Relaxed structures: P-31m SrSb2O6(10-11) on I4/mmm Bi2O2Se(112)

2 cells of SrSb2O6(10-11) on 2 of Bi2O2Se(112), with [1-210] along [1-10]; the film is strained by +3.9% and −4.8% in the plane and +0.2% along its normal. The learned potential PET-MAD placed the film on the substrate, for up to three pairs of terminations. DFT then relaxed up to 6 Å on each side of the interface, with the rest of the substrate held and the rest of the film rigid, and the same atoms of each slab alone.

The interface (36 Bi, 108 O, 24 Sb, 18 Se and 12 Sr atoms), relaxed in r2SCAN+rVV10:
198
Lattice="5.4935 0 0 0 13.4016 0 0 0 56" pbc="T T F"
Bi 2.745 0.804 6.922
Bi 2.745 7.505 6.922
Se 5.486 2.231 7.283
O 1.435 5.794 7.26
O 4.054 5.794 7.259
Se 5.486 8.931 7.283
O 1.435 12.495 7.26
O 4.054 12.495 7.259
Bi 2.744 4.15 7.895
Bi 2.744 10.851 7.895
Bi 5.492 6.309 8.846
Bi 5.492 13.009 8.846
Se 2.746 1.183 9.647
Se 2.746 7.884 9.647
O 1.396 4.517 9.665
O 4.093 4.517 9.663
O 1.396 11.218 9.665
O 4.093 11.218 9.663
Bi 0.001 2.854 10.349
Bi 0.001 9.555 10.349
Bi 2.747 5.119 11.444
Bi 2.747 11.819 11.444
Se 0 0.055 12.18
O 1.373 3.405 12.18
O 4.12 3.405 12.18
Se 0 6.756 12.18
O 1.373 10.106 12.18
O 4.12 10.106 12.18
Bi 2.747 1.692 12.916
Bi 2.747 8.393 12.916
Bi 0 3.993 13.95
Bi 0 10.693 13.95
O 1.373 2.279 14.685
O 4.12 2.279 14.685
Se 2.747 5.63 14.685
O 1.373 8.98 14.685
O 4.12 8.98 14.685
Se 2.747 12.33 14.685
Bi 0 0.566 15.421
Bi 0 7.267 15.421
Bi 2.747 2.867 16.455
Bi 2.747 9.568 16.455
O 1.373 1.153 17.191
O 4.12 1.153 17.191
Se 0 4.504 17.191
O 1.373 7.854 17.191
O 4.12 7.854 17.191
Se 0 11.204 17.191
Bi 2.747 6.141 17.926
Bi 2.747 12.842 17.926
Bi 0 1.741 18.96
Bi 0 8.441 18.96
O 1.373 0.027 19.696
O 4.12 0.027 19.696
Se 2.747 3.378 19.696
O 1.373 6.728 19.696
O 4.12 6.728 19.696
Se 2.747 10.079 19.696
Bi 0 5.015 20.432
Bi 0 11.716 20.432
Bi 2.747 0.615 21.466
Bi 2.747 7.316 21.466
Se 0 2.252 22.201
O 1.373 5.602 22.201
O 4.12 5.602 22.201
Se 0 8.953 22.201
O 1.373 12.303 22.201
O 4.12 12.303 22.201
Bi 2.747 3.927 22.858
Bi 2.771 10.64 22.951
Bi 5.463 6.139 24.091
Bi 0.048 12.773 24.079
O 1.375 4.435 24.647
Se 2.826 7.801 24.622
O 4.18 11.125 24.611
Se 2.643 1.158 24.753
O 4.09 4.4 24.787
O 1.411 11.146 24.753
Bi 0.121 2.614 25.2
Bi 5.485 9.457 25.21
Bi 2.693 4.835 26.51
O 1.35 3.219 26.947
Se 0.158 6.698 26.987
O 4.174 9.88 26.963
Bi 2.847 11.602 26.972
Se 5.326 13.277 27.219
Bi 3.139 8.095 27.47
Bi 2.36 1.563 27.846
O 1.653 9.853 27.908
O 3.792 3.289 27.989
O 2.776 11.833 29.26
O 0.826 2.264 29.443
O 3.607 8.975 29.506
O 5.326 5.161 29.593
Sb 4.614 3.468 29.838
Sb 1.976 10.169 29.876
O 3.505 1.748 30.165
O 0.936 8.499 30.329
Sr 4.624 12.992 30.576
O 2.883 4.099 30.749
Sr 1.705 6.217 30.654
O 0.273 10.869 30.665
Sb 1.845 2.469 31.149
Sb 4.728 9.195 31.12
O 1.306 0.602 31.612
O 4.042 7.391 31.635
O 3.058 10.236 31.597
O 0.107 3.27 31.659
O 0.859 6.298 32.936
O 3.634 13.014 32.916
O 2.568 2.37 33
O 5.356 9.112 33.014
Sb 1.937 0.546 33.493
Sb 4.677 7.282 33.497
O 3.604 5.621 33.771
O 0.862 12.299 33.781
Sr 4.676 3.447 34.02
Sr 1.979 10.165 34.006
O 0.258 1.278 34.324
O 2.997 7.993 34.334
Sb 1.932 6.332 34.61
Sb 4.678 13.033 34.61
O 1.278 4.518 35.093
O 4.024 11.219 35.093
O 2.989 0.574 35.186
O 0.242 7.274 35.186
O 3.628 3.474 36.398
O 0.881 10.175 36.398
O 2.591 6.234 36.49
O 5.337 12.934 36.49
Sb 1.939 4.418 36.973
Sb 4.686 11.119 36.973
O 0.862 2.766 37.254
O 3.608 9.467 37.254
Sr 1.933 0.606 37.534
Sr 4.679 7.307 37.534
O 0.262 5.149 37.813
O 3.009 11.85 37.813
Sb 4.678 3.498 38.094
Sb 1.932 10.199 38.094
O 4.024 1.684 38.577
O 1.278 8.385 38.577
O 2.989 4.441 38.67
O 0.242 11.141 38.67
O 0.881 0.64 39.882
O 3.628 7.341 39.882
O 5.337 3.4 39.975
O 2.591 10.1 39.975
Sb 4.686 1.584 40.457
Sb 1.939 8.285 40.457
O 0.862 6.633 40.738
O 3.608 13.334 40.738
Sr 1.933 4.473 41.018
Sr 4.679 11.174 41.018
O 3.009 2.316 41.298
O 0.262 9.016 41.298
Sb 1.932 0.664 41.578
Sb 4.678 7.365 41.578
O 4.024 5.551 42.061
O 1.278 12.252 42.061
O 0.242 1.607 42.154
O 2.989 8.307 42.154
O 0.881 4.507 43.366
O 3.628 11.208 43.366
O 2.591 0.566 43.459
O 5.337 7.266 43.459
Sb 4.686 5.451 43.941
Sb 1.939 12.151 43.941
O 3.608 3.799 44.222
O 0.862 10.5 44.222
Sr 4.712 1.653 44.435
Sr 1.966 8.354 44.435
O 2.997 6.175 44.768
O 0.25 12.875 44.768
Sb 1.933 4.518 45.077
Sb 4.679 11.219 45.077
O 1.245 2.722 45.583
O 3.992 9.423 45.583
O 0.228 5.443 45.653
O 2.975 12.144 45.653
O 3.635 1.625 46.691
O 0.888 8.326 46.691
O 2.605 4.412 46.953
O 5.351 11.113 46.953
Sb 1.991 2.573 47.442
Sb 4.738 9.274 47.442
O 0.979 0.857 47.677
O 3.725 7.558 47.677
Sr 4.859 5.423 48.028
Sr 2.112 12.123 48.028
Sb 4.671 1.481 48.354
O 0.289 3.15 48.378
Sb 1.924 8.182 48.354
O 3.036 9.851 48.378
O 3.153 2.606 49.033
O 0.406 9.306 49.033
O 1.404 6.543 49.056
O 4.151 13.244 49.056

The strained slab of P-31m SrSb2O6(10-11) alone (72 O, 24 Sb and 12 Sr atoms), relaxed in r2SCAN+rVV10:
108
Lattice="5.4935 0 0 0 13.4016 0 0 0 33.6" pbc="T T F"
O 5.194 5.226 7.04
O 2.447 11.928 7.041
O 0.708 2.479 7.066
O 3.457 9.181 7.065
O 3.566 1.93 7.706
Sb 4.682 3.593 7.743
O 0.821 8.632 7.705
Sb 1.936 10.294 7.744
Sr 1.752 6.359 8.047
Sr 4.501 13.061 8.047
O 2.881 4.22 8.421
O 0.135 10.921 8.422
Sb 1.871 2.51 8.649
Sb 4.619 9.211 8.649
O 1.265 0.669 9.129
O 4.013 7.37 9.128
O 0.221 3.449 9.402
O 2.969 10.149 9.403
O 0.888 6.337 10.427
O 3.635 13.039 10.427
O 2.615 2.356 10.502
O 5.362 9.056 10.502
Sb 1.931 0.559 11.004
Sb 4.678 7.26 11.004
O 3.613 5.608 11.31
O 0.866 12.308 11.31
Sr 4.64 3.425 11.649
Sr 1.893 10.125 11.649
O 0.262 1.28 11.862
O 3.009 7.981 11.861
Sb 1.925 6.332 12.134
Sb 4.672 13.033 12.134
O 1.271 4.518 12.617
O 4.018 11.219 12.617
O 2.982 0.574 12.71
O 0.235 7.274 12.71
O 3.621 3.474 13.922
O 0.875 10.175 13.922
O 2.584 6.234 14.015
O 5.331 12.934 14.015
Sb 1.933 4.418 14.497
Sb 4.679 11.119 14.497
O 0.855 2.766 14.779
O 3.602 9.467 14.779
Sr 1.926 0.606 15.059
Sr 4.673 7.307 15.059
O 0.256 5.149 15.338
O 3.003 11.85 15.338
Sb 4.672 3.498 15.618
Sb 1.925 10.199 15.618
O 4.018 1.684 16.101
O 1.271 8.385 16.101
O 2.982 4.441 16.194
O 0.235 11.141 16.194
O 0.875 0.64 17.406
O 3.621 7.341 17.406
O 5.331 3.4 17.499
O 2.584 10.1 17.499
Sb 4.679 1.584 17.982
Sb 1.933 8.285 17.982
O 0.855 6.633 18.263
O 3.602 13.334 18.263
Sr 1.926 4.473 18.543
Sr 4.673 11.174 18.543
O 3.003 2.316 18.822
O 0.256 9.016 18.822
Sb 1.925 0.664 19.102
Sb 4.672 7.365 19.102
O 4.018 5.551 19.585
O 1.271 12.252 19.585
O 0.235 1.607 19.678
O 2.982 8.307 19.678
O 0.875 4.507 20.89
O 3.621 11.208 20.89
O 2.584 0.566 20.983
O 5.331 7.266 20.983
Sb 4.679 5.451 21.465
Sb 1.933 12.151 21.465
O 3.602 3.799 21.747
O 0.855 10.5 21.747
Sr 4.706 1.653 21.96
Sr 1.959 8.354 21.96
O 2.99 6.175 22.293
O 0.243 12.875 22.293
Sb 1.926 4.518 22.601
Sb 4.673 11.219 22.601
O 1.239 2.722 23.107
O 3.986 9.423 23.107
O 0.222 5.443 23.178
O 2.969 12.144 23.178
O 3.628 1.625 24.216
O 0.882 8.326 24.216
O 2.598 4.412 24.478
O 5.345 11.113 24.478
Sb 1.985 2.573 24.967
Sb 4.732 9.274 24.967
O 0.972 0.857 25.202
O 3.719 7.558 25.202
Sr 4.853 5.423 25.552
Sr 2.106 12.123 25.552
Sb 4.664 1.481 25.879
O 0.283 3.15 25.903
Sb 1.918 8.182 25.879
O 3.03 9.851 25.903
O 3.146 2.606 26.558
O 1.398 6.543 26.581
O 0.4 9.306 26.558
O 4.144 13.244 26.581
